Relaxed structures: P-3m1 Er2O2Se(01-11) on P42/mnm SnO2(101)

2 cells of Er2O2Se(01-11) on 2 of SnO2(101), with [1-213] along [1-1-1]; the film is strained by +1.7% and −4.8% in the plane and +1.3% along its normal. The learned potential PET-MAD placed the film on the substrate, for up to three pairs of terminations. DFT then relaxed up to 6 Å on each side of the interface, with the rest of the substrate held and the rest of the film rigid, and the same atoms of each slab alone.

The interface (28 Er, 84 O, 14 Se and 28 Sn atoms), relaxed in r2SCAN+rVV10:
154
Lattice="4.7519 5.7317 0 -4.7519 5.7317 0 0 0 51.84" pbc="T T F"
O 1.494 3.852 6.665
O -3.876 6.72 6.667
O 0.876 6.72 6.667
O 1.494 9.583 6.665
Sn 0.182 5.092 7.54
Sn -2.557 7.959 7.539
Sn 2.195 7.959 7.539
Sn 0.182 10.824 7.54
O -0.911 3.379 8.24
O -1.466 6.245 8.237
O 3.286 6.245 8.237
O -0.911 9.11 8.24
O 1.455 2.027 9.42
O -3.832 4.892 9.421
O 0.92 4.892 9.421
O 1.455 7.759 9.42
Sn -0.032 3.222 10.147
Sn -2.345 6.088 10.146
Sn 2.407 6.088 10.146
Sn -0.032 8.953 10.147
O -0.927 1.568 10.967
O -1.452 4.433 10.965
O 3.3 4.433 10.965
O -0.927 7.299 10.967
O 0.924 3.098 11.995
O -3.3 5.964 11.995
O 1.452 5.964 11.995
O 0.923 8.829 11.995
Sn 0 1.436 12.807
Sn -2.376 4.302 12.807
Sn 2.376 4.302 12.807
Sn 0 7.168 12.807
O -1.452 2.64 13.619
O -0.923 5.506 13.619
O 3.828 5.506 13.619
O -1.452 8.372 13.619
O 0.924 1.306 14.652
O -3.3 4.172 14.652
O 1.452 4.172 14.652
O 0.923 7.037 14.652
Sn 0 5.376 15.464
Sn -2.376 8.242 15.464
Sn 2.376 8.242 15.464
Sn 0 11.107 15.464
O -0.924 3.714 16.276
O -1.452 6.58 16.276
O 3.3 6.58 16.276
O -0.923 9.446 16.276
O 1.452 2.38 17.308
O -3.828 5.246 17.308
O 0.923 5.246 17.308
O 1.452 8.111 17.308
Sn 0 3.584 18.121
Sn -2.376 6.45 18.121
Sn 2.376 6.45 18.121
Sn 0 9.316 18.121
O -0.923 1.922 18.933
O -1.452 4.788 18.933
O 3.299 4.788 18.933
O -0.924 7.654 18.933
O 0.894 3.476 19.974
O -3.261 6.331 19.976
O 1.462 6.346 19.984
O 0.909 9.199 19.983
Sn 0.019 1.778 20.767
Sn -2.364 4.648 20.77
Sn 2.35 4.67 20.78
Sn -0.008 7.535 20.78
O -1.48 2.947 21.527
O 3.932 5.761 21.468
O -1.548 8.676 21.506
O -0.903 5.855 21.572
O 0.816 1.712 22.669
O -3.143 4.543 22.685
O 1.485 4.6 22.698
O 0.823 7.45 22.703
Sn -0.012 11.339 23.349
Sn -2.251 2.789 23.403
Sn -2.334 8.605 23.393
Sn -0.155 5.797 23.469
O 3.16 6.716 23.966
O -0.626 9.512 24.036
O -0.77 4.06 24.234
O -1.894 6.823 24.232
O -4.449 5.716 25.413
O 2.207 8.514 25.486
Er 2.949 6.5 26.125
Er 0.361 9.378 26.147
Se 2.121 3.79 26.179
Se 0.061 6.553 26.234
Er -0.795 3.898 26.433
Er -2.883 6.78 26.371
O -0.275 1.906 27.165
O -2.666 4.772 27.218
O 2.504 6.221 28.401
O 0.062 9.099 28.366
Er 0.559 7.081 29.137
Er 2.894 4.219 29.157
Se -2.425 7.244 29.224
Se -0.069 4.386 29.261
Er -0.652 1.672 29.352
Er -3.057 4.544 29.366
O 2.143 8.258 30.126
O -0.231 11.116 30.141
O 2.518 4.004 31.341
O 0.142 6.87 31.341
Er 0.57 4.829 32.113
Er -1.806 7.695 32.113
Se -0.024 2.156 32.219
Se -2.4 5.022 32.219
Er 4.135 5.214 32.324
Er 1.759 8.079 32.324
O 2.184 6.04 33.094
O -0.192 8.905 33.094
O 0.195 4.615 34.313
O -2.181 7.481 34.313
Er 0.622 2.574 35.084
Er -1.753 5.44 35.084
Se 2.405 8.499 35.19
Se 0.029 11.365 35.19
Er 1.811 5.825 35.295
Er -0.565 8.691 35.295
O 2.236 3.785 36.065
O -0.14 6.651 36.065
O 0.248 2.361 37.284
O -2.128 5.226 37.284
Er -1.701 3.186 38.056
Er -4.077 6.051 38.056
Se 2.457 6.245 38.162
Se 0.081 9.11 38.162
Er 1.864 3.57 38.267
Er -0.512 6.436 38.267
O -0.087 4.396 39.036
O -2.463 7.262 39.036
O -2.085 3.026 40.29
O -4.461 5.891 40.29
Er 3.084 6.721 41.041
Er 0.708 9.587 41.041
Se 2.469 4.013 41.157
Se 0.093 6.879 41.157
Er -0.48 4.184 41.339
Er -2.856 7.05 41.339
O -0.06 2.158 42.134
O -2.436 5.024 42.134
O 2.626 6.481 43.197
O 0.25 9.347 43.197
Er 3.072 4.45 43.964
Er 0.696 7.316 43.964
Er -0.564 1.909 44.352
Er -2.94 4.775 44.352
Se 0.153 4.645 44.523
Se -2.223 7.511 44.523
O 4.589 5.599 44.989
O 2.213 8.465 44.989

The strained slab of P-3m1 Er2O2Se(01-11) alone (28 Er, 28 O and 14 Se atoms), relaxed in r2SCAN+rVV10:
70
Lattice="4.7519 5.7317 0 -4.7519 5.7317 0 0 0 33.6" pbc="T T F"
O -2.2 2.79 7.166
O -4.576 5.656 7.166
Se 2.244 3.759 7.608
Se -0.132 6.625 7.608
Er 2.98 6.5 7.771
Er 0.604 9.366 7.771
Er -0.682 3.947 8.145
Er -3.058 6.813 8.145
O -0.225 1.924 8.888
O -2.601 4.789 8.888
O 2.478 6.246 9.947
O 0.102 9.111 9.947
Er 2.899 4.223 10.699
Er 0.523 7.089 10.699
Se -0.063 4.393 10.89
Se -2.439 7.259 10.89
Er -0.684 1.679 11.007
Er -3.06 4.545 11.007
O 2.117 8.248 11.735
O -0.259 11.113 11.735
O 2.5 4.009 12.95
O 0.124 6.875 12.95
Er 0.552 4.834 13.722
Er -1.824 7.699 13.722
Se -0.042 2.161 13.828
Se -2.418 5.027 13.828
Er 4.117 5.218 13.933
Er 1.741 8.084 13.933
O 2.166 6.044 14.703
O -0.21 8.91 14.703
O 0.177 4.62 15.921
O -2.199 7.486 15.921
Er 0.605 2.579 16.693
Er -1.771 5.445 16.693
Se 2.387 8.504 16.799
Se 0.011 11.37 16.799
Er 1.793 5.83 16.904
Er -0.583 8.696 16.904
O 2.219 3.79 17.674
O -0.157 6.656 17.674
O 0.23 2.366 18.893
O -2.146 5.231 18.893
Er -1.719 3.19 19.664
Er -4.095 6.056 19.664
Se 2.439 6.249 19.77
Se 0.063 9.115 19.77
Er 1.846 3.575 19.875
Er -0.53 6.441 19.875
O -0.105 4.401 20.645
O -2.481 7.267 20.645
O -2.103 3.03 21.898
O -4.479 5.896 21.898
Er 3.066 6.726 22.65
Er 0.69 9.591 22.65
Se 2.451 4.018 22.766
Se 0.075 6.883 22.766
Er -0.498 4.189 22.948
Er -2.874 7.055 22.948
O -0.078 2.163 23.743
O -2.454 5.028 23.743
O 2.608 6.486 24.805
O 0.232 9.352 24.805
Er 3.054 4.455 25.573
Er 0.678 7.321 25.573
Er -0.582 1.914 25.96
Er -2.958 4.78 25.96
Se 0.135 4.65 26.132
Se -2.241 7.516 26.132
O 4.571 5.604 26.598
O 2.195 8.47 26.598
